Relaxed surfaces of GeO2 (P63/mmc)

Miller indices refer to the conventional cell with roughly a = 2.8 Å, c = 9.2 Å. A slab's termination, or an adsorbate's site, needn't be the most stable one. Unless it was free, the lattice is the bulk crystal's, which may come from another functional.

A (0001) slab (4 Ge and 8 O atoms), relaxed in r2SCAN+rVV10 with the first 6 atoms held:
12
Lattice="2.7692 0 0 -1.3846 2.3982 0 0 0 30.7968" pbc="T T F"
O 0 1.599 11.825
Ge 1.385 0.799 12.961
O 0 1.599 14.098
O 1.385 0.799 16.699
Ge 0 1.599 17.836
O 1.385 0.799 18.972
O 1.385 0.799 6.948
Ge 0 1.599 8.086
O 1.385 0.799 9.222
O 0 1.599 21.575
Ge 1.385 0.799 22.711
O 0 1.599 23.849

A (10-13) slab (12 Ge and 24 O atoms), relaxed in r2SCAN+rVV10 with the first 15 atoms held:
36
Lattice="2.7692 0 0 1.3846 12.1164 0 0 0 25.188" pbc="T T F"
O 2.769 9.77 10.519
Ge 2.769 2.086 10.809
O 1.385 3.475 10.841
O 1.385 6.517 11.099
Ge 2.769 7.906 11.131
O 2.769 0.222 11.421
O 1.385 8.346 12.449
Ge 1.385 0.662 12.739
O 2.769 2.051 12.771
O 2.769 5.093 13.029
Ge 1.385 6.482 13.061
O 2.769 10.914 13.35
O 2.769 6.922 14.379
O 1.385 0.627 14.7
Ge 1.385 11.354 14.669
O 1.385 6.628 7.077
Ge 2.769 11.205 7.193
O 1.385 9.65 7.735
O 2.769 3.043 8.124
Ge 2.769 6.653 8.119
O 1.385 11.807 8.648
Ge 1.385 3.796 8.97
O 2.769 5.186 9.103
O 2.769 7.911 9.29
Ge 1.385 10.226 9.437
O 1.385 1.487 9.794
O 1.385 4.836 15.51
O 1.385 10.175 15.921
Ge 2.769 5.829 16.05
O 1.385 7.047 16.737
Ge 2.769 10.277 17.484
O 2.769 12.014 17.51
O 2.769 5.245 17.92
O 1.385 9.531 18.287
Ge 1.385 6.46 18.497
O 2.769 7.152 19.395
